Relaxed point defects in InSiTe3 (P-31m)

Each is one defect in a periodic cell, named by the atoms that it adds and removes. Nearby atoms may have rearranged, and its site needn't be the most stable one. Unless it was free, the lattice is the bulk crystal's, which may come from another functional.

One interstitial Tl atom (In10Si10Te30Tl, charge +3), relaxed in r2SCAN+rVV10:
51
Lattice="-3.5382 -6.1283 7.2124 -10.6146 6.1283 0 -10.6146 -6.1283 -7.2124" pbc="T T T"
Si -10.841 -6.201 -6.198
Te -14.507 -2.47 -5.266
Te -11.583 -3.968 -5.204
Te -19.376 0.635 -5.041
Tl -17.065 -1.138 -4.522
Te -16.4 -8.152 -2.008
Te -12.963 -6.063 -1.957
Te -13.023 2.036 -2.018
Te -12.918 -10.129 -1.929
Te -16.596 -4.062 -1.859
Te -5.943 -2.168 -1.944
Te -20.014 -2.027 -1.895
Te -12.914 -2.049 -1.887
Te -9.521 0.023 -1.93
Te -9.383 -3.934 -1.763
Te -20.134 -6.136 -1.701
Te -16.597 0.011 -1.722
Si -7.101 -0.055 -1.278
Si -17.656 -6.196 -1.075
Si -10.585 -6.054 -1.138
Si -14.154 -0.012 -1.142
In -14.054 -8.083 -0.067
In -14.085 -4.027 -0.052
In -3.588 -2.099 -0.137
In -10.764 2.013 -0.108
In -21.215 -3.943 0.06
In -17.719 -2.089 0.086
In -10.607 -1.97 0.082
In -7.156 -3.952 0.212
Si -6.942 0.132 1.025
Si -17.471 -6.198 1.23
Si -10.577 -6.035 1.169
Si -14.172 0.03 1.168
Te -8.128 2.311 1.624
Te -4.53 0.069 1.7
Te -11.875 3.985 1.839
Te -11.731 -8.094 1.948
Te -8.186 -6.155 1.931
Te -15.064 -6.045 1.869
Te -11.771 -3.97 1.931
Te -4.72 -3.989 1.898
Te -15.332 -2.091 1.897
Te -11.757 0.072 1.918
Te -18.899 -4.26 2.035
Te -8.226 -1.805 1.99
Te -9.448 -4.189 4.881
Te -5.935 -6.182 5.132
Te -13.224 -2.08 5.055
Si -14.179 0.079 5.938
In -10.826 -2.341 6.493
In -7.212 -4.124 6.708

One interstitial Tl atom (In10Si10Te30Tl, charge +1), loosely relaxed in r2SCAN+rVV10:
51
Lattice="-3.5382 -6.1283 7.2124 -10.6146 6.1283 0 -10.6146 -6.1283 -7.2124" pbc="T T T"
Si -10.639 -6.113 -6.183
Te -15.177 -2.151 -5.509
Te -18.85 0.128 -5.45
Te -11.827 -4.061 -5.398
Tl -17.594 -2.083 -3.633
Te -12.954 -10.098 -1.965
Te -16.413 -8.112 -1.993
Te -9.472 -0.006 -2.001
Te -13.028 2.082 -2.004
Te -20.043 -6.004 -1.942
Te -12.993 -2.093 -1.865
Te -5.9 -2.082 -1.93
Te -13.002 -6.038 -1.791
Te -9.399 -4.003 -1.839
Te -20.136 -2.021 -1.808
Te -16.318 -4.061 -1.697
Te -16.571 0.154 -1.707
Si -7.067 0.029 -1.261
Si -17.664 -6.104 -1.157
Si -14.129 0.008 -1.12
Si -10.619 -6.024 -1.043
In -10.674 2.087 -0.259
In -3.547 -2.014 -0.06
In -14.131 -8.145 0.013
In -21.231 -4.015 -0.012
In -10.608 -1.969 -0.019
In -17.664 -2.015 0.143
In -7.091 -3.976 0.18
In -14.018 -4.068 0.259
Si -7.005 0.047 1.048
Si -17.641 -6.083 1.149
Si -14.123 0.07 1.187
Si -10.585 -6.092 1.264
Te -8.365 2.061 1.677
Te -11.699 0.097 1.827
Te -4.616 0.095 1.794
Te -11.757 4.049 1.786
Te -18.908 -4.073 1.941
Te -4.667 -3.956 1.94
Te -8.237 -1.949 1.924
Te -11.795 -8.177 1.96
Te -15.275 -6.162 1.98
Te -8.184 -6.105 1.992
Te -11.698 -3.967 2.024
Te -15.285 -2.014 1.991
Te -5.912 -6.161 5.173
Te -9.405 -4.023 5.185
Te -12.916 -2.008 5.179
Si -14.129 0.057 5.935
In -6.985 -4.114 6.947
In -10.591 -1.997 7.046

One interstitial Tl atom (In10Si10Te30Tl, charge +2, atomic moments summing to 0.6 μB), relaxed in r2SCAN+rVV10:
51
Lattice="-3.5382 -6.1283 7.2124 -10.6146 6.1283 0 -10.6146 -6.1283 -7.2124" pbc="T T T"
Si -10.603 -6.086 -6.1
Te -18.764 -0.078 -5.515
Te -11.745 -3.991 -5.355
Te -15.347 -2.096 -5.366
Tl -7.151 -4.012 -3.602
Te -13.011 -10.195 -2.009
Te -16.592 -8.25 -2.036
Te -20.087 -6.136 -2.001
Te -13.005 -6.084 -1.983
Te -16.499 -4.037 -1.957
Te -19.96 -2.026 -1.976
Te -9.525 -0.06 -1.858
Te -12.918 -2.039 -1.847
Te -16.513 -0.054 -1.765
Te -12.98 2.115 -1.831
Te -9.537 -3.968 -1.74
Te -5.8 -2.047 -1.728
Si -17.693 -6.129 -1.257
Si -10.628 -6.157 -1.177
Si -14.092 0.023 -1.06
Si -7.137 -0.005 -1.12
In -14.292 -8.173 -0.259
In -21.227 -4.085 -0.211
In -14.148 -4.081 -0.035
In -17.678 -2.075 0.003
In -3.52 2.001 -0.001
In -10.583 2.058 0.015
In -7.073 -4.085 0.183
In -3.411 -2.071 0.221
In -10.684 -1.931 0.221
Si -17.657 -6.206 1.05
Si -10.592 -6.107 1.133
Si -14.15 -0.004 1.248
Si -7.066 0.009 1.192
Te -11.91 -8.175 1.677
Te -15.264 -6.181 1.785
Te -18.77 -4.083 1.817
Te -8.226 -6.222 1.947
Te -11.844 -4.088 1.945
Te -15.314 -2.113 1.942
Te -4.663 0.021 1.939
Te -8.229 2.118 1.882
Te -4.738 -4.064 2.014
Te -8.272 -2.055 1.985
Te -11.756 0.096 2.01
Te -11.691 4.088 1.986
Te -9.418 -4.146 5.234
Te -12.982 -2.113 5.268
Te -5.972 -6.19 5.365
Si -14.163 -0.02 6.018
In -10.535 -2.146 7.034

One interstitial Tl atom (In10Si10Te30Tl, charge +2, atomic moments summing to 0.7 μB), relaxed in HSE06:
51
Lattice="-3.5382 -6.1283 7.2124 -10.6146 6.1283 0 -10.6146 -6.1283 -7.2124" pbc="T T T"
Si -10.617 -6.085 -6.094
Te -18.783 -0.07 -5.534
Te -11.756 -3.992 -5.363
Te -15.348 -2.105 -5.384
Tl -7.157 -4.01 -3.603
Te -13.02 -10.196 -1.992
Te -16.608 -8.24 -2.026
Te -20.081 -6.149 -1.98
Te -19.964 -2.032 -1.959
Te -13.006 -6.088 -1.948
Te -16.501 -4.041 -1.934
Te -12.909 -2.042 -1.829
Te -9.53 -0.053 -1.846
Te -12.979 2.126 -1.818
Te -9.532 -3.986 -1.719
Te -5.811 -2.042 -1.711
Te -16.507 -0.031 -1.738
Si -10.63 -6.166 -1.17
Si -17.694 -6.125 -1.236
Si -14.083 0.026 -1.07
Si -7.144 0.001 -1.127
In -14.312 -8.177 -0.248
In -21.235 -4.089 -0.228
In -14.148 -4.081 -0.031
In -17.677 -2.075 0.002
In -3.518 2.002 -0.002
In -10.579 2.059 0.012
In -7.069 -4.074 0.199
In -3.393 -2.069 0.217
In -10.687 -1.92 0.21
Si -17.649 -6.214 1.062
Si -10.58 -6.102 1.13
Si -14.15 -0.008 1.229
Si -7.065 0.007 1.176
Te -11.891 -8.171 1.654
Te -15.255 -6.189 1.775
Te -18.787 -4.098 1.789
Te -8.216 -6.216 1.927
Te -11.839 -4.088 1.915
Te -15.317 -2.108 1.919
Te -4.668 0.015 1.915
Te -8.229 2.109 1.864
Te -4.717 -4.063 1.992
Te -8.274 -2.042 1.971
Te -11.766 0.098 1.994
Te -11.676 4.076 1.974
Te -9.406 -4.152 5.246
Te -12.983 -2.1 5.291
Te -5.969 -6.185 5.382
Si -14.167 -0.017 6.032
In -10.533 -2.16 7.038

One interstitial Tl atom (In10Si10Te30Tl, charge +1), relaxed in HSE06:
51
Lattice="-3.5382 -6.1283 7.2124 -10.6146 6.1283 0 -10.6146 -6.1283 -7.2124" pbc="T T T"
Si -10.651 -6.107 -6.183
Te -15.171 -2.148 -5.53
Te -18.861 0.119 -5.484
Te -11.838 -4.056 -5.413
Tl -17.601 -2.077 -3.635
Te -12.957 -10.102 -1.956
Te -16.414 -8.108 -1.975
Te -9.461 -0.005 -1.984
Te -13.043 2.093 -1.983
Te -20.044 -6.013 -1.93
Te -5.895 -2.081 -1.914
Te -13.013 -6.031 -1.778
Te -9.393 -4 -1.826
Te -12.993 -2.086 -1.848
Te -20.13 -2.003 -1.779
Te -16.321 -4.068 -1.673
Te -16.562 0.158 -1.684
Si -7.061 0.026 -1.255
Si -17.668 -6.107 -1.153
Si -14.125 0.012 -1.113
Si -10.63 -6.012 -1.046
In -10.682 2.084 -0.25
In -3.549 -2.009 -0.05
In -14.127 -8.15 0.01
In -21.232 -4.013 -0.016
In -10.612 -1.972 -0.02
In -7.088 -3.965 0.175
In -17.66 -2.015 0.154
In -14.008 -4.068 0.25
Si -7.002 0.035 1.045
Si -17.639 -6.082 1.143
Si -14.112 0.064 1.185
Si -10.59 -6.092 1.251
Te -8.361 2.045 1.653
Te -11.692 0.093 1.818
Te -4.618 0.094 1.784
Te -11.757 4.05 1.775
Te -11.792 -8.174 1.944
Te -18.899 -4.07 1.925
Te -4.658 -3.97 1.927
Te -8.252 -1.947 1.911
Te -15.275 -6.17 1.951
Te -8.192 -6.096 1.97
Te -11.689 -3.974 2.018
Te -15.281 -2.01 1.978
Te -5.902 -6.167 5.187
Te -9.409 -4.027 5.196
Te -12.926 -2.007 5.197
Si -14.128 0.06 5.945
In -6.981 -4.117 6.951
In -10.589 -2.004 7.037

One interstitial Tl atom (In10Si10Te30Tl, charge +3), relaxed in HSE06:
51
Lattice="-3.5382 -6.1283 7.2124 -10.6146 6.1283 0 -10.6146 -6.1283 -7.2124" pbc="T T T"
Si -10.837 -6.203 -6.189
Te -14.489 -2.452 -5.255
Te -11.579 -3.976 -5.228
Te -19.383 0.664 -5.026
Tl -17.065 -1.127 -4.53
Te -16.408 -8.152 -1.989
Te -13.037 2.037 -2.005
Te -12.92 -10.132 -1.905
Te -12.962 -6.053 -1.932
Te -5.952 -2.167 -1.925
Te -12.915 -2.057 -1.885
Te -19.997 -2.011 -1.866
Te -9.515 0.026 -1.907
Te -16.604 -4.058 -1.816
Te -9.385 -3.943 -1.765
Te -20.137 -6.146 -1.67
Te -16.59 0.009 -1.731
Si -7.1 -0.054 -1.269
Si -17.663 -6.197 -1.074
Si -10.587 -6.052 -1.135
Si -14.152 -0.021 -1.15
In -14.059 -8.081 -0.071
In -3.595 -2.096 -0.133
In -10.774 2.012 -0.113
In -14.075 -4.022 -0.041
In -21.21 -3.934 0.059
In -17.71 -2.075 0.098
In -10.615 -1.982 0.077
In -7.165 -3.955 0.206
Si -6.94 0.133 1.025
Si -17.474 -6.193 1.221
Si -10.573 -6.038 1.164
Si -14.168 0.027 1.153
Te -8.12 2.313 1.59
Te -4.531 0.083 1.678
Te -15.069 -6.053 1.848
Te -11.884 3.979 1.82
Te -11.74 -8.096 1.919
Te -8.19 -6.145 1.931
Te -11.762 -3.979 1.93
Te -4.719 -4 1.876
Te -15.315 -2.084 1.893
Te -11.762 0.062 1.899
Te -18.893 -4.26 2.024
Te -8.227 -1.808 1.967
Te -9.437 -4.221 4.871
Te -5.929 -6.179 5.15
Te -13.237 -2.075 5.058
Si -14.178 0.077 5.952
In -10.828 -2.367 6.465
In -7.212 -4.123 6.712
